Relaxed structures: Pnma Ca2Sn(001) on F-43m ZnS(100)

3 cells of Ca2Sn(001) on 8 of ZnS(100), with [100] along [01-1]; the film is strained by +0.4% and −4.0% in the plane and +1.1% along its normal. The learned potential PET-MAD placed the film on the substrate, for up to three pairs of terminations. DFT then relaxed up to 6 Å on each side of the interface, with the rest of the substrate held and the rest of the film rigid, and the same atoms of each slab alone.

The strained slab of Pnma Ca2Sn(001) alone (60 Ca and 30 Sn atoms), relaxed in r2SCAN+rVV10:
90
Lattice="0 7.595 0 -15.19 0 0 0 0 35.84" pbc="T T F"
Ca -13.287 1.53 6.682
Ca -8.223 1.53 6.682
Ca -3.16 1.53 6.682
Sn -10.755 3.143 7.323
Sn -5.692 3.143 7.323
Sn -0.628 3.143 7.323
Ca -10.755 6.297 7.545
Ca -5.692 6.297 7.544
Ca -0.628 6.297 7.545
Ca -13.287 3.986 8.994
Ca -8.223 3.986 8.994
Ca -3.16 3.986 8.994
Sn -13.287 7.131 9.283
Sn -8.223 7.131 9.283
Sn -3.16 7.131 9.283
Ca -10.754 1.525 10.124
Ca -5.691 1.525 10.124
Ca -0.628 1.525 10.124
Ca -10.755 5.317 11.28
Ca -5.692 5.317 11.279
Ca -0.628 5.317 11.28
Sn -13.287 3.308 12.058
Sn -8.223 3.308 12.058
Sn -3.16 3.308 12.058
Ca -13.287 0.113 12.413
Ca -8.223 0.113 12.413
Ca -3.16 0.113 12.413
Ca -10.755 2.622 13.786
Ca -5.692 2.622 13.786
Ca -0.628 2.622 13.786
Sn -10.755 7.023 14.142
Sn -5.692 7.023 14.142
Sn -0.628 7.023 14.142
Ca -13.287 4.993 14.923
Ca -8.223 4.993 14.923
Ca -3.16 4.993 14.923
Ca -13.287 1.196 16.093
Ca -8.223 1.196 16.093
Ca -3.16 1.196 16.093
Sn -10.755 3.225 16.875
Sn -5.692 3.225 16.875
Sn -0.628 3.225 16.875
Ca -10.755 6.419 17.231
Ca -5.692 6.419 17.231
Ca -0.628 6.419 17.231
Ca -13.287 3.911 18.604
Ca -8.223 3.911 18.604
Ca -3.16 3.911 18.604
Sn -13.287 7.107 18.958
Sn -8.223 7.107 18.958
Sn -3.16 7.107 18.958
Ca -10.755 1.54 19.739
Ca -5.692 1.54 19.739
Ca -0.628 1.54 19.739
Ca -10.755 5.336 20.911
Ca -5.692 5.336 20.911
Ca -0.628 5.336 20.911
Sn -13.287 3.308 21.692
Sn -8.223 3.308 21.692
Sn -3.16 3.308 21.692
Ca -13.287 0.113 22.047
Ca -8.223 0.113 22.047
Ca -3.16 0.113 22.047
Ca -10.755 2.622 23.42
Ca -5.692 2.622 23.42
Ca -0.628 2.622 23.42
Sn -10.755 7.023 23.776
Sn -5.692 7.023 23.776
Sn -0.628 7.023 23.776
Ca -13.284 5.021 24.599
Ca -8.221 5.021 24.599
Ca -3.157 5.021 24.599
Ca -13.286 1.225 25.706
Ca -8.223 1.225 25.706
Ca -3.159 1.225 25.706
Sn -10.759 3.22 26.546
Sn -5.696 3.22 26.546
Sn -0.633 3.22 26.546
Ca -10.756 6.351 26.863
Ca -5.693 6.351 26.863
Ca -0.63 6.351 26.863
Ca -13.294 4.07 28.317
Ca -8.23 4.07 28.317
Ca -3.167 4.07 28.317
Sn -13.287 7.214 28.477
Sn -8.223 7.214 28.477
Sn -3.16 7.214 28.477
Ca -10.755 1.233 29.16
Ca -5.691 1.233 29.16
Ca -0.628 1.233 29.16

The interface (60 Ca, 56 S, 30 Sn and 56 Zn atoms), relaxed in r2SCAN+rVV10:
202
Lattice="0 7.595 0 -15.19 0 0 0 0 56" pbc="T T F"
Zn -13.297 1.901 7.454
Zn -5.702 1.901 7.454
Zn -9.499 5.698 7.454
Zn -1.904 5.698 7.454
S -11.188 1.901 7.65
S -7.809 1.901 7.654
S -3.593 1.901 7.65
S -0.214 1.901 7.654
S -14.985 5.699 7.65
S -11.607 5.699 7.654
S -7.39 5.699 7.65
S -4.012 5.699 7.654
Zn -11.395 0.003 9.041
Zn -7.597 0.001 9.041
Zn -3.8 0.003 9.041
Zn -0.002 0.001 9.041
Zn -11.394 3.799 9.041
Zn -7.597 3.801 9.041
Zn -3.799 3.799 9.041
Zn -0.002 3.801 9.041
S -13.293 0.018 10.393
S -5.698 0.018 10.393
S -13.294 3.783 10.391
S -9.496 3.815 10.393
S -5.699 3.783 10.391
S -1.901 3.815 10.393
S -9.496 7.58 10.391
S -1.901 7.58 10.391
Zn -9.493 1.899 11.731
Zn -1.898 1.899 11.731
Zn -13.291 5.696 11.731
Zn -5.696 5.696 11.731
Zn -13.291 1.901 11.752
Zn -5.696 1.901 11.752
Zn -9.493 5.698 11.752
Zn -1.898 5.698 11.752
S -11.393 1.899 13.075
S -7.595 1.899 13.075
S -3.798 1.899 13.075
S 0 1.899 13.075
S -11.393 5.696 13.075
S -7.595 5.696 13.075
S -3.798 5.696 13.075
S 0 5.696 13.075
Zn -11.393 0 14.417
Zn -7.595 0 14.417
Zn -3.798 0 14.417
Zn 0 0 14.417
Zn -11.393 3.798 14.417
Zn -7.595 3.798 14.417
Zn -3.798 3.798 14.417
Zn 0 3.798 14.417
S -13.291 0 15.76
S -9.494 0 15.76
S -5.696 0 15.76
S -1.899 0 15.76
S -13.291 3.798 15.76
S -9.494 3.798 15.76
S -5.696 3.798 15.76
S -1.899 3.798 15.76
Zn -13.291 1.899 17.103
Zn -9.494 1.899 17.103
Zn -5.696 1.899 17.103
Zn -1.899 1.899 17.103
Zn -13.291 5.696 17.103
Zn -9.494 5.696 17.103
Zn -5.696 5.696 17.103
Zn -1.899 5.696 17.103
S -11.393 1.899 18.445
S -7.595 1.899 18.445
S -3.798 1.899 18.445
S 0 1.899 18.445
S -11.393 5.696 18.445
S -7.595 5.696 18.445
S -3.798 5.696 18.445
S 0 5.696 18.445
Zn -11.417 3.819 19.796
Zn -7.595 3.824 19.772
Zn -3.771 3.819 19.796
Zn -0.003 3.813 19.798
Zn -11.447 7.568 19.788
Zn -7.594 7.575 19.767
Zn -3.743 7.569 19.789
Zn -0.001 7.587 19.811
S -9.486 3.899 21.115
S -5.703 3.895 21.114
S -9.507 7.476 21.07
S -5.683 7.475 21.073
S -13.303 3.875 21.159
S -1.888 3.87 21.166
S -13.304 7.529 21.17
S -1.887 7.528 21.173
Zn -9.562 1.873 22.178
Zn -5.634 1.872 22.183
Zn -13.276 1.932 22.391
Zn -1.921 1.926 22.404
Zn -9.531 5.698 22.615
Zn -5.652 5.692 22.612
Zn -13.383 5.675 22.679
Zn -1.804 5.675 22.682
S -7.601 1.634 23.464
S -11.275 2.17 23.636
S -3.924 2.163 23.649
S -15.187 1.616 23.689
S -7.59 5.654 24.118
S -11.422 5.998 24.052
S -3.764 5.996 24.056
S -15.186 5.387 24.218
Zn -12.419 0.488 24.734
Zn -2.789 0.489 24.765
Zn -7.588 3.402 24.882
Ca -5.669 0.45 25.247
Ca -9.561 0.485 25.277
Zn -15.18 3.137 25.503
Ca 0.001 0.042 26.051
Ca -12.489 5.2 26.568
Ca -2.696 5.204 26.572
Sn -12.838 1.996 26.829
Sn -2.325 2.014 26.836
Sn -7.591 2.164 27.114
Ca -7.596 5.374 27.1
Ca -10.258 2.773 28.418
Ca -4.921 2.768 28.409
Ca -15.173 2.765 28.556
Sn -15.186 5.843 28.711
Sn -10.194 6.007 28.694
Sn -4.994 6.006 28.692
Ca -12.736 0.238 29.575
Ca -2.442 0.242 29.573
Ca -7.589 0.373 29.654
Ca -7.586 4.126 30.619
Ca -12.66 4.185 30.721
Ca -2.516 4.184 30.713
Sn -15.183 2.135 31.493
Sn -10.12 2.135 31.493
Sn -5.056 2.135 31.493
Ca -15.183 6.536 31.848
Ca -10.12 6.536 31.848
Ca -5.056 6.536 31.848
Ca -12.651 1.449 33.221
Ca -7.588 1.449 33.221
Ca -2.525 1.449 33.221
Sn -12.651 5.85 33.577
Sn -7.588 5.85 33.577
Sn -2.525 5.85 33.577
Ca -15.183 3.821 34.358
Ca -10.119 3.821 34.358
Ca -5.056 3.821 34.358
Ca -15.183 0.023 35.529
Ca -10.119 0.023 35.529
Ca -5.056 0.023 35.529
Sn -12.651 2.053 36.31
Sn -7.588 2.053 36.31
Sn -2.525 2.053 36.31
Ca -12.651 5.247 36.666
Ca -7.588 5.247 36.666
Ca -2.525 5.247 36.666
Ca -15.183 2.738 38.039
Ca -10.12 2.738 38.039
Ca -5.056 2.738 38.039
Sn -15.183 5.934 38.393
Sn -10.12 5.934 38.393
Sn -5.056 5.934 38.393
Ca -12.651 0.367 39.174
Ca -7.588 0.367 39.174
Ca -2.525 0.367 39.174
Ca -12.651 4.164 40.346
Ca -7.588 4.164 40.346
Ca -2.525 4.164 40.346
Sn -15.183 2.135 41.127
Sn -10.12 2.135 41.127
Sn -5.056 2.135 41.127
Ca -15.183 6.536 41.482
Ca -10.12 6.536 41.482
Ca -5.056 6.536 41.482
Ca -12.651 1.449 42.855
Ca -7.588 1.449 42.855
Ca -2.525 1.449 42.855
Sn -12.651 5.85 43.211
Sn -7.588 5.85 43.211
Sn -2.525 5.85 43.211
Ca -15.18 3.848 44.034
Ca -10.117 3.848 44.034
Ca -5.053 3.848 44.034
Ca -15.182 0.052 45.141
Ca -10.119 0.052 45.141
Ca -5.056 0.052 45.141
Sn -12.655 2.047 45.981
Sn -7.592 2.047 45.981
Sn -2.529 2.047 45.981
Ca -12.652 5.178 46.298
Ca -7.589 5.178 46.298
Ca -2.526 5.178 46.298
Ca -10.126 2.897 47.752
Ca -5.063 2.897 47.752
Ca 0 2.897 47.752
Sn -15.183 6.041 47.912
Sn -10.119 6.041 47.912
Sn -5.056 6.041 47.912
Ca -12.651 0.061 48.596
Ca -7.587 0.061 48.596
Ca -2.524 0.061 48.596
